Relaxed structures: amorphous SiO2/HfO2 with an oxide layer of 50% Ge and 50% Sn

Each slab has the added oxide between SiO2 below and HfO2 above. Learned potentials melted, quenched and relaxed it. DFT then relaxed only its middle, for up to 12 steps.

A slab (Ge4Hf24O112Si24Sn4), relaxed in r2SCAN:
168
Lattice="10.5 0 0 0 10.5 0 0 0 29" pbc="T T F"
O 8.393 4.509 5.017
O 8.244 7.063 5.007
O 7.973 9.884 5.091
O 0.347 5.81 5.228
O 7.394 2.097 5.359
O 5.726 4.216 5.492
O 3.001 4.612 5.521
Si 9.213 5.822 5.543
O 9.852 1.128 5.695
Si 7.237 3.66 5.795
Si 8.273 8.459 5.848
Si 8.248 0.815 5.867
O 0.649 3.451 5.939
Si 1.443 4.853 6.031
O 4.195 2.248 6.128
Si 4.308 3.884 6.215
O 9.821 8.393 6.285
Si 0.405 1.994 6.575
O 1.873 1.411 6.826
O 1.326 9.439 7.095
Si 3.43 1.327 7.216
O 9.158 5.789 7.17
O 7.431 8.527 7.264
O 3.8 10.243 7.32
O 7.784 0.582 7.421
O 7.485 3.846 7.408
O 1.698 5.361 7.562
Si 0.031 8.687 7.688
O 4.382 4.26 7.819
O 3.086 7.684 7.882
Si 2.68 9.255 7.943
O 10.147 2.132 7.971
Si 8.338 4.94 8.266
Si 7.905 9.722 8.302
Si 1.965 6.646 8.501
O 0.535 7.417 8.558
O 9.495 9.501 8.632
O 3.798 1.893 8.688
O 7.336 5.834 9.129
Si 4.453 3.309 9.171
O 9.522 4.282 9.219
Si 9.861 2.705 9.439
O 2.223 10.05 9.365
O 5.94 2.873 9.635
O 7.105 9.436 9.662
O 2.454 6.226 9.951
O 0.798 2.167 10.191
O 8.515 2.211 10.212
O 4.954 5.464 10.243
Si 1.432 0.546 10.391
O 3.433 3.722 10.452
Si 6.522 5.717 10.534
Si 7.084 2.813 10.79
Si 3.429 5.452 11.014
Si 7.495 8.541 10.997
O 0.2 10.303 11.019
O 9.027 8.084 11.067
O 6.636 7.177 11.22
O 7.168 4.382 11.279
O 2.491 0.94 11.595
O 6.654 1.756 11.92
Sn 2.227 2.904 12.083
O 2.049 4.85 12.052
Hf 10.428 8.79 12.239
O 7.215 9.595 12.178
O 3.804 6.395 12.315
O 4.838 10.391 12.533
O 2.062 8.584 12.613
Si 6.37 0.358 12.693
O 0.166 6.925 13.152
O 3.802 2.524 13.258
Sn 3.082 10.166 13.287
O 0.785 2.584 13.411
Hf 2.233 6.508 13.534
O 9.482 9.61 13.677
O 6.006 4.276 14.046
O 6.856 0.59 14.241
O 8.358 5.542 14.215
O 1.55 0.229 14.425
Ge 4.522 3.478 14.527
Ge 9.819 6.404 14.627
Si 0.789 1.636 14.714
O 3.284 4.735 14.885
O 0.746 5.421 15.013
Si 7.102 4.933 15.053
O 2.493 7.664 15.11
O 9.726 1.354 15.208
O 4.05 9.948 15.183
Hf 8.721 9.674 15.427
O 9.32 7.736 15.635
O 6.705 8.959 15.708
Sn 5.651 0.493 15.847
O 4.909 2.366 15.832
O 6.268 6.072 15.881
O 1.612 2.37 15.966
O 7.695 3.809 16.047
Hf 1.902 4.324 16.346
Hf 2.975 8.825 16.566
Sn 8.622 2.261 16.683
Ge 6.242 7.594 16.703
O 7.556 0.608 16.765
O 10.052 10.06 17.077
O 4.625 7.955 17.4
O 10.3 2.736 17.611
O 2.537 0.002 17.688
O 0.591 5.158 17.67
O 3.253 4.427 17.809
O 5.338 0.307 17.862
O 2.228 7.449 17.924
O 7.222 7.616 18.09
Hf 1.16 1.375 18.378
O 10.104 7.756 18.495
Si 9.86 9.388 18.518
O 8.083 4.953 18.686
Ge 0.938 6.483 18.717
O 8.099 2.184 18.774
Hf 6.946 0.534 19.17
O 2.867 2.109 19.202
O 8.435 9.665 19.23
Hf 9.479 3.708 19.335
Hf 3.941 0.332 19.4
Hf 4.212 3.852 19.412
Hf 8.389 6.72 19.351
Hf 3.743 7.432 19.478
O 0.431 10.122 19.515
O 5.42 2.208 19.79
O 4.933 5.766 19.775
O 3.039 9.203 19.896
O 0.44 2.312 19.998
O 10.224 5.624 19.953
O 2.056 6.427 20.148
O 5.619 9.681 20.115
O 7.342 6.71 20.993
O 9.663 7.758 21.134
O 9.137 3.596 21.326
O 4.049 4.093 21.479
O 4.067 0.713 21.639
O 6.68 0.711 21.588
O 9.387 0.815 21.616
O 6.577 4.158 21.598
O 4.117 7.563 21.603
Hf 10.474 9.623 21.553
O 1.295 4.185 21.822
Hf 0.625 6.182 21.804
Hf 5.557 2.439 21.974
Hf 5.663 5.973 22.005
O 1.367 0.527 22.146
Hf 0.225 2.384 22.081
Hf 5.464 9.652 22.317
O 1.389 8.13 22.352
Hf 8.238 7.394 22.676
O 6.262 7.921 22.806
Hf 8.149 4.086 23
O 9.542 5.819 23.012
Hf 2.843 4.188 23.124
O 8.977 9.294 23.115
Hf 8.017 0.773 23.153
Hf 2.942 0.909 23.285
Hf 3.083 7.535 23.261
O 4.19 2.51 23.515
O 6.911 2.525 23.483
O 4.268 5.801 23.523
O 7.112 5.76 23.502
O 9.386 2.442 23.634
O 1.813 5.944 23.566
O 1.712 2.518 23.687
O 3.644 9.49 23.71
O 6.401 10.33 23.892

A slab (Ge4Hf24O112Si24Sn4), relaxed in r2SCAN:
168
Lattice="10.5 0 0 0 10.5 0 0 0 29" pbc="T T F"
O 4.413 2.258 5.072
O 3.94 5.146 5.122
O 2.058 3.404 5.261
O 4.41 7.723 5.376
O 2.868 0.084 5.533
O 1.858 6.798 5.531
O 5.436 10.142 5.463
Si 3.628 3.621 5.606
O 9.622 7.086 5.58
O 7.02 7.79 5.738
Si 4.308 0.776 5.821
O 0.536 1.276 5.769
Si 3.434 6.524 5.858
Si 5.616 8.594 6.027
O 0.703 9.109 5.95
O 10.113 3.799 6.101
Si 0.883 2.815 6.19
O 7.891 5.193 6.211
Si 0.564 7.515 6.208
Si 8.194 6.815 6.331
Si 1.424 10.497 6.269
O 8.135 2.381 6.923
Si 8.693 3.921 6.875
O 3.928 3.719 7.195
O 4.317 1.161 7.412
O 3.536 6.479 7.468
O 5.439 8.671 7.644
O 1.507 2.741 7.706
O 0.491 7.145 7.804
O 1.609 0.13 7.891
O 6.822 0.281 7.94
O 8.406 7.182 7.912
Si 4.563 2.6 8.149
Si 7.302 1.797 8.206
O 6.127 2.892 8.247
O 8.848 4.271 8.435
Si 1.221 1.483 8.693
Si 6.03 9.64 8.794
O 10.137 1.56 8.91
Si 9.74 7.282 8.85
Si 3.458 6.435 9.079
O 2.476 5.239 9.649
O 2.784 7.827 9.643
O 9.846 8.739 9.559
O 4.101 2.736 9.651
O 7.794 1.659 9.752
O 4.936 6.182 9.783
O 7.076 8.923 9.788
O 4.839 10.195 9.759
Si 8.788 4.689 9.987
O 9.638 6.104 9.982
O 1.9 1.613 10.167
Si 9.309 1.777 10.276
O 7.27 5.006 10.476
O 9.352 3.343 10.791
Si 3.208 2.285 10.888
Si 6.003 5.888 10.987
Si 9.973 9.356 11.063
O 9.815 0.502 11.176
Si 2.21 5.072 11.249
Si 2.404 8.073 11.221
Si 7.109 8.731 11.401
Si 4.605 10.199 11.376
O 0.933 8.76 11.539
O 2.917 3.65 11.723
O 0.695 4.788 11.733
O 6.557 7.244 11.665
O 3.998 1.165 11.767
O 3.523 9.077 11.823
O 2.594 6.565 11.851
O 8.654 8.849 11.899
O 6.056 9.819 12.04
O 5.247 5.136 12.231
Ge 0.241 4.76 13.413
O 9.3 5.758 13.379
Ge 5.315 5.063 13.971
O 1.573 5.647 14.134
O 10.372 3.361 14.338
O 6.895 4.471 14.443
O 4.133 3.881 14.577
Ge 8.108 5.724 14.622
O 7.101 7.151 14.609
O 0.568 0.552 14.802
O 4.312 6.335 14.813
Ge 2.807 5.055 15.187
O 2.327 8.659 15.638
Hf 0.594 2.209 15.838
O 9.39 8.702 15.785
O 2.195 3.574 15.976
Sn 0.628 9.508 15.963
O 5.163 1.128 16.098
O 8.736 5.936 16.281
Hf 7.67 7.985 16.338
O 5.73 8.764 16.335
Hf 3.911 7.797 16.358
Hf 4.034 2.644 16.628
O 2.566 6.095 16.637
O 2.162 1.305 16.905
O 5.297 4.13 17.134
O 9.771 1.658 17.152
Sn 5.729 10.473 17.648
O 3.699 9.274 17.943
O 7.695 9.455 17.88
O 7.301 6.914 18.128
O 0.51 9.843 18.051
O 0.229 4.359 18.223
O 4.401 6.803 18.158
O 0.406 7.007 18.204
O 7.172 1.364 18.252
Hf 9.248 5.62 18.276
O 4.226 1.358 18.377
Sn 1.892 5.42 18.412
Hf 9.039 0.449 18.499
Hf 2.385 0.246 18.594
O 3.092 3.861 18.605
Sn 5.859 5.371 18.594
O 7.775 4.373 18.821
O 5.703 9.284 19.518
Hf 4.021 8.066 19.745
Hf 7.256 2.648 19.827
Hf 0.409 8.213 19.793
Hf 7.442 8.198 19.786
Hf 3.996 2.659 19.916
O 9.206 9.303 19.921
O 5.553 3.997 19.993
O 2.212 9.142 19.984
O 8.982 1.556 20.149
O 2.279 6.559 20.077
O 9.147 6.71 20.124
O 2.335 1.415 20.207
O 5.773 6.774 20.268
O 5.679 1.509 20.389
O 0.436 2.642 21.911
O 3.937 2.64 21.909
O 7.438 2.64 21.909
O 0.436 7.893 21.919
O 3.936 7.891 21.913
O 7.441 7.889 21.916
O 0.439 0.115 22.108
O 3.939 0.114 22.106
O 7.442 0.113 22.108
O 0.438 5.367 22.111
O 3.937 5.366 22.11
O 7.44 5.364 22.109
Hf 2.189 1.229 22.394
Hf 5.691 1.228 22.393
Hf 9.19 1.229 22.395
Hf 2.188 6.481 22.402
Hf 5.689 6.478 22.4
Hf 9.189 6.481 22.403
Hf 0.438 3.893 23.497
Hf 3.938 3.891 23.495
Hf 7.439 3.891 23.495
Hf 0.439 9.145 23.501
Hf 3.939 9.144 23.497
Hf 7.441 9.143 23.499
O 2.191 2.598 23.865
O 5.688 2.599 23.863
O 9.186 2.597 23.868
O 2.187 5.039 23.925
O 5.688 5.039 23.923
O 9.188 5.038 23.925
O 2.194 7.849 23.873
O 9.187 7.848 23.877
O 5.686 7.85 23.868
O 2.188 10.291 23.921
O 5.69 10.291 23.92
O 9.191 10.29 23.924

A slab (Ge4Hf24O112Si24Sn4), relaxed in r2SCAN:
168
Lattice="10.5 0 0 0 10.5 0 0 0 29" pbc="T T F"
O 0.461 9.756 5.017
O 0.655 1.933 5.122
O 9.621 7.134 5.212
O 3.019 0.403 5.45
O 9.746 4.379 5.516
Si 1.363 0.512 5.626
Si 9.87 8.713 5.71
O 8.379 9.39 5.7
Si 10.28 2.947 6.107
O 5.738 10.232 6.13
Si 9.252 5.818 6.16
Si 4.124 10.233 6.507
O 8.962 2.128 6.645
O 7.651 5.815 6.565
O 4.944 6.432 6.643
O 3.642 8.702 6.568
Si 7.14 9.61 6.757
O 2.16 6.698 7.106
O 1.25 0.537 7.243
O 0.056 8.493 7.163
Si 3.674 7.267 7.278
O 0.745 3.134 7.423
Si 6.43 6.566 7.358
O 6.796 8.162 7.421
O 10.139 5.967 7.516
Si 0.728 7.141 7.759
O 7.773 0.113 7.871
O 4.055 0.388 8.001
Si 8.644 1.46 8.097
Si 0.999 1.764 8.279
O 10.057 1.311 8.869
O 6.143 5.999 8.88
O 3.961 7.389 8.874
O 7.782 2.436 9.075
O 2.225 1.845 9.297
O 0.904 7.226 9.348
Si 3.414 0.731 9.452
Si 5.165 6.888 9.858
O 2.799 9.943 10.22
O 4.519 1.365 10.414
O 6.022 8.138 10.502
Si 7.975 2.647 10.666
O 0.263 10.159 10.839
Si 0.616 7.007 10.909
O 8.091 9.979 10.915
O 8.267 4.215 11.008
O 4.51 5.934 10.997
O 9.217 1.815 11.264
O 9.609 7.599 11.252
Si 1.706 9.652 11.38
Si 9.418 0.234 11.538
O 6.649 2.216 11.476
Si 6.829 9.128 11.516
O 0.66 5.548 11.555
O 1.668 8.035 11.652
Si 5.374 1.278 11.775
O 5.79 10.233 12.094
O 6.615 5.72 12.382
Si 7.893 4.801 12.456
Si 5.004 5.782 12.546
Si 8.954 7.538 12.72
O 7.512 8.242 12.718
O 2.002 10.332 12.816
O 9.552 0.062 13.14
O 4.597 1.86 13.057
O 8.965 5.89 13.101
O 4.717 4.407 13.334
O 4.651 7.172 13.295
O 7.957 3.584 13.489
Hf 0.546 5.186 13.569
O 2.345 5.801 13.616
O 9.975 7.983 13.88
Si 4.744 3.024 14.186
Sn 0.625 10.16 14.263
O 0.091 3.47 14.385
Sn 3.056 7.441 14.388
O 6.145 2.69 15.023
Si 7.704 3.058 14.983
O 1.681 8.637 15.073
O 3.626 3.099 15.32
O 1.13 1.253 15.435
O 3.973 0.52 15.539
O 8.729 1.85 15.456
O 0.478 5.961 15.51
O 4.613 8.173 15.748
Ge 0.014 2.611 15.928
Hf 10.052 7.704 15.939
O 5.823 5.647 16.046
O 9.93 9.76 15.973
O 8.175 4.19 16.052
O 3.078 6.268 16.177
O 7.213 9.982 16.189
Sn 5.321 9.94 16.313
O 8.278 7.03 16.37
Hf 2.838 1.751 16.575
O 1.454 3.408 16.74
Ge 7.435 5.582 16.772
Ge 4.67 6.701 16.79
Hf 8.673 0.466 17.109
Sn 1.583 5.341 17.17
O 9.958 2.069 17.608
O 0.726 7.853 17.585
O 2.217 0.026 17.769
O 10.38 5.408 18.125
O 4.988 10.246 18.217
Ge 1.003 9.379 18.348
O 7.209 1.192 18.447
O 7.126 5.355 18.444
O 4.83 7.275 18.379
O 3.377 2.127 18.577
O 3.045 5.17 18.624
O 10.033 10.285 18.715
O 7.372 8.455 19.18
Hf 3.399 0.09 19.617
O 2.163 8.848 19.61
Hf 6.43 10.06 19.734
Hf 10.309 1.758 19.841
O 1.095 3.405 19.924
Hf 3.336 3.602 19.88
Hf 6.815 6.721 19.855
Hf 7.033 2.587 20.028
O 8.903 3.39 19.956
O 5.317 3.575 19.965
Hf 10.311 5.033 20.009
Hf 3.386 7.224 19.995
O 4.668 8.983 20.308
O 1.576 0.842 20.437
O 8.368 0.884 20.545
O 5.162 1 20.51
O 1.591 6.109 20.511
O 8.59 6.068 20.528
O 4.989 6.138 20.58
O 3.295 2.215 22.123
O 6.797 2.216 22.124
O 10.298 2.214 22.126
O 3.299 7.465 22.121
O 6.801 7.467 22.12
O 10.301 7.467 22.119
O 3.299 4.939 22.319
O 6.796 4.938 22.318
O 10.295 4.939 22.32
O 3.297 10.188 22.316
O 6.8 10.19 22.318
O 10.297 10.187 22.32
Hf 1.547 0.802 22.608
Hf 5.048 0.803 22.605
Hf 8.549 0.804 22.609
Hf 1.547 6.052 22.604
Hf 5.048 6.054 22.605
Hf 8.545 6.052 22.606
Hf 3.297 3.466 23.708
Hf 6.795 3.466 23.708
Hf 10.296 3.466 23.71
Hf 3.297 8.716 23.706
Hf 6.798 8.717 23.706
Hf 10.298 8.714 23.707
O 1.548 2.171 24.08
O 5.047 2.17 24.078
O 8.549 2.171 24.081
O 1.547 4.612 24.131
O 5.047 4.612 24.133
O 8.544 4.612 24.134
O 1.547 7.421 24.075
O 5.05 7.422 24.076
O 8.548 7.421 24.077
O 1.548 9.862 24.133
O 5.047 9.862 24.13
O 8.547 9.863 24.135

A slab (Ge4Hf24O112Si24Sn4), relaxed in r2SCAN:
168
Lattice="10.5 0 0 0 10.5 0 0 0 29" pbc="T T F"
O 3.448 8.718 5.039
O 0.634 7.739 5.194
O 6.03 9.548 5.168
O 8.596 8.468 5.527
O 4.009 0.845 5.635
O 7.993 0.663 5.8
Si 2.166 7.961 5.765
Si 4.506 9.771 5.75
O 9.42 3.087 5.919
Si 7.485 9.611 5.941
O 9.349 5.873 6.01
O 2.666 6.396 5.991
O 3.148 3.468 6.102
Si 9.773 7.464 6.083
O 10.472 0.589 6.185
Si 9.185 1.55 6.478
Si 3.411 1.947 6.698
Si 9.834 4.478 6.724
Si 2.521 4.906 6.699
O 0.948 4.583 6.873
O 1.863 9.152 6.879
Si 1.078 0.036 7.24
O 4.611 9.432 7.348
O 2.069 1.305 7.356
O 7.209 9.273 7.504
O 10.144 7.732 7.66
O 4.399 2.02 7.995
O 8.902 1.745 8.078
O 3.348 5.159 8.056
O 9.188 4.302 8.212
Si 5.838 8.989 8.302
O 0.243 10.16 8.58
O 5.655 7.423 8.691
Si 10.105 8.707 8.99
Si 9.251 2.899 9.244
Si 4.294 2.145 9.589
O 6.098 9.842 9.638
Si 3.315 5.007 9.661
O 7.108 5.602 9.801
O 8.661 8.848 9.776
O 3.38 3.435 10.027
Si 5.9 6.617 10.041
O 0.634 7.973 9.989
O 3.636 0.778 10.148
O 1.891 5.583 10.103
O 5.753 2.413 10.244
O 10.406 2.165 10.261
O 4.517 5.847 10.4
O 8.323 3.462 10.473
Si 7.244 9.148 10.556
O 9.908 5.752 10.711
Si 0.789 6.56 10.734
Ge 8.315 5.151 10.964
O 6.497 7.762 11.05
Si 3.32 0.424 11.705
Si 0.268 1.506 11.764
O 7.376 10.148 11.797
O 1.793 0.959 11.883
O 3.526 9.315 12
O 9.857 0.203 12.157
Sn 5.91 2.382 12.18
O 1.323 6.951 12.198
O 7.857 5.762 12.538
O 4.412 1.192 12.639
O 7.741 2.361 12.813
Si 8.601 9.954 12.885
O 0.088 2.603 12.996
O 8.715 8.309 12.996
O 5.275 3.994 13.133
Si 7.703 7.098 13.515
Sn 4.458 8.51 13.531
O 6.19 7.671 13.649
Ge 1.812 6.24 13.665
O 1.747 4.515 13.807
O 3.384 6.853 14.132
O 8.146 0.066 14.283
Si 0.669 3.378 14.337
Sn 8.144 2.02 14.713
Si 5.358 3.975 14.746
O 0.648 7.019 14.756
O 9.87 4.205 14.95
O 4.182 9.765 14.934
O 8.113 6.594 14.998
O 6.626 3.118 15.305
O 1.17 2.322 15.442
O 4.017 3.183 15.356
O 5.219 5.394 15.479
O 0.587 9.777 15.473
Sn 9.68 5.961 15.944
Si 0.852 8.273 15.945
O 9.064 1.593 16.341
Hf 3.752 6.31 16.434
O 2.41 8.043 16.401
Hf 0.405 0.875 16.732
O 1.98 5.306 16.818
O 4.872 0.98 16.909
O 10.199 7.658 16.887
O 4.982 7.854 16.9
Hf 3.826 9.609 16.879
Ge 4.25 2.609 16.951
O 2.177 10.473 17.634
O 9.768 5.271 17.842
O 5.72 3.09 17.927
O 2.944 2.835 18.071
O 0.167 2.532 18.296
Hf 1.154 4.28 18.291
O 4.391 5.649 18.253
O 6.974 6.006 18.302
O 7.36 9.665 18.287
O 10.285 10.074 18.268
Hf 6.103 0.806 18.62
Hf 6.214 8.016 18.592
O 4.908 9.677 18.642
Ge 6.028 4.591 18.846
O 2.588 7.927 19.389
O 7.91 1.194 19.52
Hf 8.735 5.858 19.54
Hf 1.541 9.687 19.543
O 7.714 4.073 19.565
O 8.091 7.761 19.682
Hf 8.942 9.696 19.676
Hf 9.299 2.558 19.82
O 2.384 4.552 19.845
Hf 3.509 6.33 20.024
O 2.473 0.885 20.114
O 5.083 1.446 20.158
Hf 3.298 2.555 20.162
O 10.243 4.48 20.175
O 5.201 7.548 20.22
O 0.041 8.411 20.246
O 5.026 4.459 20.296
O 10.294 0.875 20.367
O 1.568 2.744 21.874
O 6.818 2.734 21.875
O 1.571 6.232 21.869
O 6.82 6.236 21.872
O 1.57 9.735 21.873
O 6.821 9.73 21.874
O 4.293 2.733 22.067
O 9.541 2.739 22.065
O 4.295 6.233 22.065
O 9.544 6.236 22.061
O 4.294 9.733 22.065
O 9.546 9.739 22.067
Hf 0.158 0.989 22.357
Hf 5.409 0.983 22.358
Hf 0.161 4.487 22.355
Hf 5.41 4.485 22.357
Hf 0.161 7.985 22.352
Hf 5.413 7.983 22.358
Hf 2.824 2.735 23.456
Hf 8.075 2.736 23.458
Hf 2.825 6.233 23.453
Hf 8.078 6.234 23.455
Hf 2.826 9.732 23.455
Hf 8.076 9.733 23.456
O 1.532 0.991 23.827
O 6.781 0.984 23.828
O 1.533 4.491 23.83
O 6.784 4.488 23.828
O 1.534 7.984 23.824
O 6.785 7.985 23.831
O 3.972 0.982 23.88
O 9.222 0.987 23.883
O 3.975 4.484 23.881
O 9.225 4.486 23.881
O 3.974 7.983 23.881
O 9.226 7.984 23.877

A slab (Ge4Hf24O112Si24Sn4), relaxed in r2SCAN:
168
Lattice="10.5 0 0 0 10.5 0 0 0 29" pbc="T T F"
O 0.962 0.732 5.222
O 6.463 9.793 5.168
O 8.982 10.395 5.229
O 3.79 0.089 5.45
O 8.366 7.775 5.406
O 9.45 2.54 5.47
O 7.145 3.904 5.549
Si 7.912 9.303 5.747
Si 9.97 1.032 5.829
O 9.337 5.275 5.779
O 4.889 5.607 5.852
O 4.597 8.189 5.896
Si 5.062 9.721 6.006
Si 2.286 0.317 6.086
O 4.737 3.018 6.092
Si 8.681 3.822 6.117
Si 5.747 4.28 6.284
Si 9.066 6.73 6.461
Si 4.341 6.861 6.757
O 0.046 7.358 6.791
O 1.889 9.407 6.797
O 2.49 1.681 6.959
O 2.732 6.909 7.103
Si 3.699 2.698 7.282
O 9.979 0.842 7.445
Si 1.471 7.931 7.355
O 7.829 9.237 7.381
O 5.452 10.163 7.545
O 8.748 3.639 7.737
O 8.011 6.479 7.721
O 3.157 4.156 7.822
O 6.177 4.528 7.835
O 5.326 6.929 8.067
Si 6.609 5.971 8.441
Si 6.807 9.943 8.435
O 4.516 2.015 8.501
O 0.675 4.201 8.461
O 1.257 7.942 8.911
O 7.863 0.541 9.05
Si 9.492 0.743 9.003
Si 9.735 3.668 9.013
Si 2.174 4.31 9.117
O 9.836 2.183 9.655
O 6.051 9.362 9.782
O 2.365 5.751 9.928
O 10.307 10.096 9.865
Si 3.913 2.005 10.021
O 2.538 2.949 9.989
O 6.849 5.902 10.02
O 3.636 8.199 9.996
Si 2.227 7.396 10.072
O 9.172 4.659 10.152
O 3.851 0.401 10.365
Si 4.584 9.428 10.53
Si 7.873 5.106 11.014
O 4.822 2.781 11.095
Si 0.435 9.428 11.226
O 1.33 8.051 11.268
O 7.132 3.797 11.611
O 4.725 9.15 12.112
Si 5.651 3.572 12.229
O 8.302 6.031 12.234
O 1.127 10.491 12.234
O 9.679 9.072 12.25
O 5.059 5.03 12.665
O 7.174 8.839 12.878
Sn 8.652 7.63 13.26
Si 5.692 9.084 13.409
O 5.731 2.599 13.509
O 0.027 6.954 13.762
Hf 10.469 10.2 13.841
O 9.617 1.436 13.888
O 0.341 4.102 14.061
O 5.554 0.022 14.174
Sn 4.614 5.989 14.316
O 2.854 7.043 14.339
O 5.307 7.885 14.448
Si 5.264 1.542 14.613
O 3.632 1.694 14.844
Ge 9.902 2.827 14.845
Ge 0.187 5.65 14.813
O 9.245 8.964 14.903
O 8.307 3.583 15.097
O 3.484 4.455 15.088
O 7.863 6.86 15.055
O 1.462 9.713 15.188
O 5.965 5.385 15.806
Ge 7.77 5.103 15.86
Sn 2.481 0.707 16
O 5.989 1.947 16.014
O 0.607 2.21 16.04
Sn 2.629 8.037 15.982
O 9.545 5.591 16.224
O 1.389 5.861 16.158
Ge 8.214 8.274 16.216
O 7.173 9.697 16.331
Si 2.796 4.947 16.417
O 3.794 9.607 16.452
O 3.645 6.246 17.015
O 2.247 3.88 17.517
O 6.992 7.53 17.492
O 7.353 4.503 17.567
O 9.378 7.893 17.638
Hf 5.659 9.503 17.552
Hf 5.793 2.601 17.843
O 1.717 7.963 17.806
O 1.998 0.906 17.869
O 9.594 1.008 17.931
Hf 5.644 6.029 18.017
Hf 0.203 6.303 18.033
O 4.688 4.197 18.086
O 4.855 0.828 18.171
Hf 0.448 2.433 18.188
O 10.072 4.29 18.255
O 4.78 7.897 18.385
O 7.005 9.693 19.136
O 7.232 2.447 19.168
O 1.752 5.911 19.345
Hf 8.456 0.691 19.448
Hf 8.38 4.288 19.399
Hf 3.067 7.623 19.394
Hf 8.121 7.863 19.389
Hf 3.232 0.966 19.486
Hf 3.045 4.244 19.451
O 7.018 6.02 19.589
O 1.824 2.567 19.717
O 9.538 6.248 19.772
O 4.252 5.976 19.901
O 3.631 9.545 19.922
O 9.583 2.531 19.979
O 4.375 2.586 19.952
O 9.43 9.456 19.987
O 3.066 0.797 21.583
O 8.319 0.803 21.569
O 3.067 4.287 21.59
O 8.319 4.299 21.569
O 3.069 7.785 21.582
O 8.321 7.797 21.566
O 0.344 0.799 21.778
O 5.589 0.799 21.766
O 0.344 4.297 21.781
O 5.591 4.297 21.772
O 0.347 7.799 21.773
O 5.593 7.795 21.762
Hf 4.471 2.547 22.068
Hf 9.728 2.549 22.061
Hf 4.474 6.045 22.067
Hf 9.73 6.049 22.057
Hf 4.476 9.545 22.06
Hf 9.731 9.549 22.058
Hf 7.062 7.798 23.149
Hf 1.811 0.795 23.169
Hf 7.06 0.799 23.151
Hf 1.809 4.294 23.174
Hf 7.063 4.299 23.154
Hf 1.811 7.794 23.167
O 3.102 2.539 23.547
O 8.35 2.553 23.526
O 3.102 6.043 23.542
O 8.351 6.053 23.521
O 3.103 9.54 23.53
O 8.35 9.549 23.518
O 0.659 2.546 23.598
O 5.911 2.549 23.588
O 0.659 6.049 23.594
O 5.911 6.052 23.588
O 0.66 9.546 23.595
O 5.911 9.549 23.581
